Relaxed surfaces of GeMgGa6As8 (F-43m)

Miller indices refer to the conventional cell with roughly a = 11.4 Å. A slab's termination, or an adsorbate's site, needn't be the most stable one. Unless it was free, the lattice is the bulk crystal's, which may come from another functional.

A (110) slab (24 As, 18 Ga, 3 Ge and 3 Mg atoms), relaxed in r2SCAN:
48
Lattice="8.0844 0 0 0 11.4331 0 0 0 26.4927" pbc="T T F"
As 4.042 10.277 6.904
As 0 10.199 7.165
Ga 2.124 9.078 7.678
Ga 5.961 9.078 7.678
As 2.009 1.477 9.07
As 6.076 1.477 9.07
As 2.019 7.092 9.072
As 6.065 7.092 9.072
Ga 4.042 0.009 9.173
Ge 0 0.05 9.277
Mg 0 5.609 9.277
Ga 4.042 6.002 9.657
As 4.042 9.871 11.099
Ga 1.944 2.633 11.227
Ga 6.14 2.633 11.227
As 0 4.1 11.242
As 4.042 4.126 11.244
Ga 2.053 8.493 11.184
Ga 6.032 8.493 11.184
As 0 9.914 11.253
Ga 0 0 13.246
As 2.04 1.312 13.246
As 6.045 1.312 13.246
Ga 0 5.463 13.246
Ge 4.042 5.601 13.246
As 1.99 7.03 13.246
As 6.094 7.03 13.246
Mg 4.042 11.213 13.246
As 4.042 4.126 15.249
As 0 9.914 15.24
Ga 1.944 2.633 15.265
Ga 6.14 2.633 15.265
As 0 4.1 15.251
Ga 2.053 8.493 15.309
Ga 6.032 8.493 15.309
As 4.042 9.871 15.393
Ga 4.042 6.002 16.835
Ge 0 0.05 17.216
Mg 0 5.609 17.216
Ga 4.042 0.009 17.32
As 2.009 1.477 17.423
As 6.076 1.477 17.423
As 2.019 7.092 17.421
As 6.065 7.092 17.421
Ga 2.124 9.078 18.815
Ga 5.961 9.078 18.815
As 0 10.199 19.328
As 4.042 10.277 19.589

A (110) slab (24 As, 18 Ga, 3 Ge and 3 Mg atoms), relaxed in r2SCAN with the first 16 atoms held:
48
Lattice="8.0844 0 0 0 11.4331 0 0 0 24.4993" pbc="T T F"
Ga 2.095 8.575 11.202
Ga 5.99 8.575 11.202
Ga 1.947 2.858 11.35
Ga 6.137 2.858 11.35
As 0 4.278 11.289
As 4.042 4.271 11.253
As 0 9.988 11.299
As 4.042 9.995 11.263
Mg 4.042 0 13.297
Ga 0 0.104 13.297
As 2.008 1.438 13.297
As 6.076 1.438 13.297
Ga 0 5.612 13.297
Ge 4.042 5.717 13.297
As 1.998 7.162 13.297
As 6.086 7.162 13.297
As 0 4.16 6.736
As 4.042 10.243 6.968
As 4.042 4.351 7.167
As 0 10.215 7.183
Ga 1.966 3.161 7.641
Ga 6.119 3.161 7.641
Ga 2.102 9.007 7.748
Ga 5.983 9.007 7.748
Mg 0 5.551 8.992
Ga 4.042 5.78 9.205
As 2.011 7.128 9.224
As 6.073 7.128 9.224
Ga 4.042 11.307 9.203
As 2.043 1.394 9.33
As 6.042 1.394 9.33
Ge 0 11.428 9.291
Ga 1.947 2.898 15.231
Ga 6.137 2.898 15.231
As 0 9.882 15.237
As 4.042 9.857 15.284
As 0 4.322 15.362
As 4.042 4.319 15.362
Ga 2.07 8.45 15.525
Ga 6.014 8.45 15.525
Ge 0 0.319 16.741
Ga 4.042 0.261 16.759
Ga 4.042 6.258 17.01
Mg 0 6.066 17.198
As 1.991 1.523 17.383
As 6.093 1.523 17.383
As 2.086 7.396 17.697
As 5.998 7.396 17.697

A (100) slab (16 As, 12 Ga, 2 Ge and 2 Mg atoms), relaxed in r2SCAN with the first 12 atoms held:
32
Lattice="8.0844 0 0 0 8.0844 0 0 0 25.6488" pbc="T T F"
As 2.044 0 11.431
As 6.04 0 11.431
As 2.008 4.042 11.438
As 6.076 4.042 11.438
Ga 0 4.042 12.772
Ge 0 0 12.877
Mg 4.042 4.042 12.877
Ga 4.042 0 12.981
As 0 2.044 14.322
As 4.042 2.008 14.315
As 0 6.04 14.322
As 4.042 6.076 14.315
Ge 3.214 4.042 7.84
Ga 0.74 4.042 8.029
Mg 2.079 0 8.103
As 0.017 1.817 8.418
As 0.017 6.267 8.418
As 4.023 1.917 8.561
As 4.023 6.167 8.561
Ga 6.138 2.047 10
Ga 6.138 6.038 10
Ga 1.939 2.095 10.065
Ga 1.939 5.989 10.065
Ga 2 1.997 15.77
Ga 6.084 1.986 15.766
Ga 2 6.087 15.77
Ga 6.084 6.098 15.766
As 6.827 4.042 17.032
As 1.268 4.042 17.057
As 1.74 0 17.302
As 6.34 0 17.308
Ga 4.039 0 17.357

A (331) slab (32 As, 24 Ga, 4 Ge and 4 Mg atoms), relaxed in r2SCAN with the first 32 atoms held:
64
Lattice="8.0844 0 0 4.0422 17.6196 0 0 0 23.8708" pbc="T T F"
As 2.034 8.819 9.8
As 6.051 8.819 9.8
As 4.042 17.598 9.783
As 8.084 17.614 9.816
Mg 8.084 7.419 10.129
Ga 4.042 7.52 10.106
Ga 6.137 16.245 10.201
Ga 10.032 16.245 10.201
As 2.044 3.262 11.109
As 6.04 3.262 11.109
As 4.042 12.044 11.103
As 8.084 12.045 11.139
Ge 8.084 1.855 11.441
Ga 5.99 10.648 11.369
Ga 10.179 10.648 11.369
Ga 4.042 1.753 11.465
As 4.042 6.47 12.406
As 8.084 6.486 12.439
As 6.076 15.31 12.422
As 10.093 15.31 12.422
Ga 8.084 14.012 12.728
Ga 1.947 5.117 12.824
Ga 6.137 5.117 12.824
Mg 4.042 13.91 12.752
As 4.042 0.916 13.726
As 6.086 9.753 13.732
As 10.082 9.753 13.732
As 8.084 0.917 13.762
Ga 6.137 17.139 13.992
Ga 10.032 17.139 13.992
Ga 8.084 8.245 14.088
Ge 4.042 8.346 14.064
As 1.946 2.472 6.804
As 6.139 2.472 6.804
As 4.042 11.426 6.967
As 8.084 11.428 7.17
Mg 4.042 1.24 7.603
Ga 8.084 1.543 7.815
Ga 5.984 10.428 7.972
Ga 10.185 10.428 7.972
As 6.074 14.546 8.408
As 10.095 14.546 8.408
As 4.042 5.644 8.471
Ga 2.127 4.102 8.586
Ga 5.957 4.102 8.586
Ga 4.042 13.137 8.834
Ge 8.084 13.195 8.89
As 8.084 5.184 8.975
Ga 8.084 3.047 14.919
Ga 6.059 11.833 14.986
Ga 10.11 11.833 14.986
As 8.084 13.15 15.099
As 2.015 4.27 15.218
As 6.07 4.27 15.218
Mg 4.042 2.774 15.344
As 4.042 13.018 15.462
Ga 1.931 6.466 16.19
Ga 6.153 6.466 16.19
Ga 4.042 15.412 16.238
As 6.162 16.539 16.397
As 10.006 16.539 16.397
As 4.042 7.715 16.453
As 8.084 7.846 16.578
Ge 8.084 14.964 16.976

A (311) slab (24 As, 18 Ga, 3 Ge and 3 Mg atoms), relaxed in r2SCAN with the first 16 atoms held:
48
Lattice="8.0844 0 0 -4.0422 13.4065 0 0 0 23.4769" pbc="T T F"
Ga 0 3.701 10.607
Mg 4.042 3.656 10.702
Ga -1.947 10.426 10.733
Ga 1.947 10.426 10.733
As 4.042 1.203 11.135
As -2.044 7.929 11.118
As 2.044 7.929 11.118
As 0 1.233 11.157
Ga 2.095 0.543 12.394
Ga 5.99 0.543 12.394
Ge 0 7.313 12.425
Ga 4.042 7.268 12.52
As -2.008 11.582 12.848
As 2.008 11.582 12.848
As 0 4.847 12.861
As 4.042 4.883 12.87
Mg -0.535 9.575 7.246
As 0.024 7.118 7.28
Ga 4.893 9.631 7.436
As 4.033 7.361 7.531
As 2.012 0.33 7.564
As 6.109 0.32 7.563
Ga 6.123 2.55 8.179
Ga 1.974 2.553 8.226
Ga -1.926 6.957 8.726
Ga 1.943 7.061 8.736
Ge -4.021 13.338 9.067
Ga 0.013 13.33 9.09
As 0.028 10.927 9.325
As 1.983 4.518 9.372
As 6.094 4.488 9.385
As 4.013 10.906 9.423
Ga 6.086 4.224 14.219
Ga 2.009 4.363 14.181
Ga -0.037 11.331 14.163
As 2.128 1.937 14.433
Mg 4.088 11.059 14.411
As -0.014 8.694 14.495
As 6.066 1.718 14.583
As 4.029 8.388 14.75
Ga 0.184 0.845 15.389
Ga -1.905 7.382 15.391
Ga 1.88 7.397 15.398
Ge 3.947 1.385 16.121
As -1.265 5.305 16.386
As 1.257 5.318 16.392
As -0.614 12.31 16.354
As -3.115 12.334 16.573
